Relaxed surfaces of Nd2Ti2O7 (Fd-3m)

Miller indices refer to the conventional cell with roughly a = 10.3 Å. A slab's termination, or an adsorbate's site, needn't be the most stable one. Unless it was free, the lattice is the bulk crystal's, which may come from another functional.

A (110) slab (12 Nd, 42 O and 12 Ti atoms), relaxed in r2SCAN with the first 26 atoms held:
66
Lattice="7.3005 0 0 0 10.3245 0 0 0 26.4708" pbc="T T F"
Ti 1.825 2.581 11.41
Nd 5.475 2.581 11.41
Nd 1.825 7.743 11.41
Ti 5.475 7.743 11.41
O 0.37 3.872 11.78
O 3.281 3.872 11.78
O 4.02 6.453 11.78
O 6.931 6.453 11.78
Nd 0 0 13.235
Nd 3.65 0 13.235
O 5.475 1.291 13.235
O 1.825 1.813 13.235
O 5.475 4.394 13.235
Ti 0 5.162 13.235
Ti 3.65 5.162 13.235
O 1.825 5.93 13.235
O 5.475 8.511 13.235
O 1.825 9.034 13.235
O 0.37 3.872 14.691
O 3.281 3.872 14.691
O 4.02 6.453 14.691
O 6.931 6.453 14.691
Ti 1.825 2.581 15.061
Nd 5.475 2.581 15.061
Nd 1.825 7.743 15.061
Ti 5.475 7.743 15.061
O 3.98 6.691 7.498
O 6.971 6.691 7.498
Nd 1.825 8.091 7.8
Ti 5.475 7.624 7.936
O 4.013 9.23 8.19
O 6.938 9.23 8.19
O 1.825 6.647 9.449
O 5.475 3.897 9.538
O 1.825 3.574 9.646
Nd 0.03 5.104 9.608
Nd 3.62 5.104 9.608
O 1.825 9.656 9.594
O 5.475 7.021 9.675
Ti 3.758 10.196 9.73
Ti 7.193 10.196 9.73
O 5.475 0.666 9.762
O 0.38 1.294 11.027
O 3.27 1.294 11.027
O 3.984 9.003 11.114
O 6.967 9.003 11.114
O 0.38 1.294 15.444
O 3.27 1.294 15.444
O 3.984 9.003 15.356
O 6.967 9.003 15.356
O 5.475 0.666 16.709
Ti 3.758 10.196 16.741
Ti 7.193 10.196 16.741
O 1.825 3.574 16.824
O 5.475 7.021 16.796
O 5.475 3.897 16.933
Nd 0.03 5.104 16.862
Nd 3.62 5.104 16.862
O 1.825 9.656 16.877
O 1.825 6.647 17.022
O 4.013 9.23 18.28
O 6.938 9.23 18.28
Ti 5.475 7.624 18.535
Nd 1.825 8.091 18.67
O 3.98 6.691 18.972
O 6.971 6.691 18.972

A (110) slab (12 Nd, 42 O and 12 Ti atoms), relaxed in r2SCAN with the first 22 atoms held:
66
Lattice="7.3005 0 0 0 10.3245 0 0 0 25.0152" pbc="T T F"
O 0.37 3.872 11.41
O 3.281 3.872 11.41
O 4.02 6.453 11.41
O 6.931 6.453 11.41
Ti 1.825 2.581 11.78
Nd 5.475 2.581 11.78
Nd 1.825 7.743 11.78
Ti 5.475 7.743 11.78
O 0.37 1.291 12.149
O 3.281 1.291 12.149
O 4.02 9.034 12.149
O 6.931 9.034 12.149
Ti 0 0 13.605
Ti 3.65 0 13.605
O 5.475 0.768 13.605
O 1.825 3.349 13.605
O 5.475 3.872 13.605
Nd 0 5.162 13.605
Nd 3.65 5.162 13.605
O 1.825 6.453 13.605
O 5.475 6.975 13.605
O 1.825 9.557 13.605
O 0.302 1.526 7.769
O 3.348 1.526 7.769
O 3.952 8.799 7.769
O 6.998 8.799 7.769
Nd 5.475 2.904 8.129
Nd 1.825 7.42 8.129
Ti 1.825 2.462 8.305
Ti 5.475 7.862 8.305
O 0.468 3.928 8.545
O 3.182 3.928 8.545
O 4.118 6.397 8.545
O 6.833 6.397 8.545
Nd 0 0 9.53
Nd 3.65 0 9.53
O 5.475 1.416 9.787
Ti 0 5.162 9.83
Ti 3.65 5.162 9.83
O 1.825 8.909 9.787
O 5.475 4.33 9.949
O 1.825 5.994 9.949
O 1.825 1.673 9.971
O 5.475 8.652 9.971
O 0.35 1.279 15.115
O 3.3 1.279 15.115
O 4 9.046 15.115
O 6.951 9.046 15.115
Nd 5.475 2.45 15.418
Nd 1.825 7.875 15.418
Ti 1.825 2.408 15.507
Ti 5.475 7.917 15.507
O 0.229 3.835 15.866
O 3.421 3.835 15.866
O 3.879 6.489 15.866
O 7.071 6.489 15.866
Ti 0 5.162 17.041
Ti 3.65 5.162 17.041
Nd 0 0 17.147
Nd 3.65 0 17.147
O 1.825 1.701 17.2
O 5.475 8.624 17.2
O 5.475 1.327 17.385
O 1.825 8.997 17.385
O 5.475 4.911 17.592
O 1.825 5.414 17.592

A (331) slab (20 Nd, 70 O and 20 Ti atoms), relaxed in r2SCAN with the first 44 atoms held:
110
Lattice="7.3005 0 0 3.6503 15.9111 0 0 0 27.2504" pbc="T T F"
O 1.825 6.609 11.553
Ti 3.65 5.862 11.729
Ti 7.301 5.862 11.729
Nd 5.475 13.818 11.729
Ti 9.126 13.818 11.729
O 5.475 5.115 11.905
O 3.281 12.646 12.385
O 7.67 12.646 12.385
O 1.825 2.602 12.497
O 5.475 2.094 12.617
O 4.02 7.452 12.85
O 6.931 7.452 12.85
Nd 3.65 0.837 12.913
Nd 7.301 0.837 12.913
Ti 5.475 8.793 12.913
Nd 9.126 8.793 12.913
O 4.02 10.134 12.977
O 6.931 10.134 12.977
O 5.475 15.492 13.209
O 9.126 14.984 13.329
O 3.281 4.94 13.442
O 7.67 4.94 13.442
O 5.475 12.471 13.921
Ti 1.825 3.768 14.097
Nd 5.475 3.768 14.097
Ti 3.65 11.724 14.097
Ti 7.301 11.724 14.097
O 9.126 10.976 14.274
O 3.281 2.597 14.753
O 7.67 2.597 14.753
O 5.475 8.464 14.866
O 1.825 7.956 14.986
O 3.281 13.314 15.218
O 7.67 13.314 15.218
O 4.02 0.085 15.345
O 6.931 0.085 15.345
Nd 3.65 6.699 15.282
Nd 7.301 6.699 15.282
Nd 5.475 14.655 15.282
Ti 9.126 14.655 15.282
O 5.475 5.443 15.578
O 1.825 4.935 15.698
O 4.02 10.802 15.81
O 6.931 10.802 15.81
O 1.825 6.303 7.778
O 5.475 6.674 7.872
O 3.31 12.049 8.089
O 7.641 12.049 8.089
Nd 5.475 13.414 8.084
O 7.637 14.639 8.195
O 10.614 14.639 8.195
O 5.475 3.73 8.33
Ti 9.126 13.065 8.327
Nd 3.678 5.135 8.366
Nd 7.273 5.135 8.366
O 1.825 3.413 8.584
O 3.937 9.024 8.815
O 7.014 9.024 8.815
Ti 5.475 7.978 9.162
Nd 1.825 7.897 9.338
O 5.475 0.654 9.426
O 5.475 15.218 9.599
Ti 7.389 15.843 9.563
Ti 10.862 15.843 9.563
O 5.475 12.324 10.026
O 4.015 6.731 10.098
O 6.935 6.731 10.098
Nd 3.714 10.799 10.228
Nd 7.237 10.799 10.228
O 9.126 12.78 10.159
Ti 1.825 3.002 10.315
O 0.388 1.585 10.414
O 3.262 1.585 10.414
Nd 5.475 2.875 10.363
O 3.301 4.253 10.626
O 7.65 4.253 10.626
O 9.126 9.718 10.844
O 5.475 9.213 11.019
O 7.632 14.987 11.192
O 10.619 14.987 11.192
O 5.475 2.488 16.31
Ti 3.676 1.598 16.444
Ti 7.274 1.598 16.444
Nd 9.126 9.829 16.359
Ti 5.475 9.869 16.46
O 1.825 0.959 16.656
O 3.849 8.489 17.199
O 7.102 8.489 17.199
O 9.126 14.235 17.2
Ti 1.825 4.455 17.422
O 5.475 14.019 17.466
O 3.243 3.341 17.582
O 7.708 3.341 17.582
Nd 5.475 4.324 17.63
Nd 3.637 12.61 17.724
Nd 7.314 12.61 17.724
O 3.394 5.889 17.836
O 7.557 5.889 17.836
O 5.475 10.985 17.971
O 9.126 11.32 18.038
O 4.075 0.785 18.092
O 6.876 0.785 18.092
Ti 3.642 7.481 18.64
Ti 7.308 7.481 18.64
Ti 9.126 15.277 18.694
Nd 5.475 15.79 18.743
O 5.475 7.302 19.247
O 1.825 7.784 19.192
O 3.338 14.423 19.362
O 7.613 14.423 19.362

A (111) slab (8 Nd, 28 O and 8 Ti atoms), relaxed in r2SCAN with the first 18 atoms held:
44
Lattice="7.3005 0 0 -3.6503 6.3224 0 0 0 25.9515" pbc="T T F"
O 1.825 0.627 11.344
O -0.37 4.428 11.344
O 4.02 4.428 11.344
Ti 0 0 11.787
Ti 3.65 0 11.787
Ti -1.825 3.161 11.787
Nd 1.825 3.161 11.787
O -0.37 1.894 12.231
O 4.02 1.894 12.231
O 1.825 5.695 12.231
O -1.825 3.588 13.721
O -3.281 6.109 13.721
O -0.37 6.109 13.721
O 1.825 3.161 14.023
Nd 0 2.107 14.768
Nd 3.65 2.107 14.768
Ti -1.825 5.269 14.768
Nd 1.825 5.269 14.768
O -0.298 1.935 7.992
O 3.948 1.935 7.992
O -1.825 5.269 8.002
O 1.825 5.613 7.992
Ti 5.475 1.054 8.638
Nd 1.825 1.021 8.814
Nd -0.028 4.231 8.814
Nd 3.679 4.231 8.814
O 1.825 3.161 9.631
O 4.026 0.217 10.029
O 6.925 0.217 10.029
O 5.475 2.727 10.029
O 1.825 0.711 15.906
O 5.475 1.054 15.885
O -0.296 4.386 15.906
O 3.947 4.386 15.906
Ti 1.825 0.975 17.701
Ti -0.068 4.254 17.701
Ti 3.718 4.254 17.701
O 0.422 2.351 17.754
O 3.228 2.351 17.754
O 1.825 4.781 17.754
Nd 5.475 1.054 18.071
O -1.825 3.629 18.262
O -3.245 6.088 18.262
O -0.405 6.088 18.262
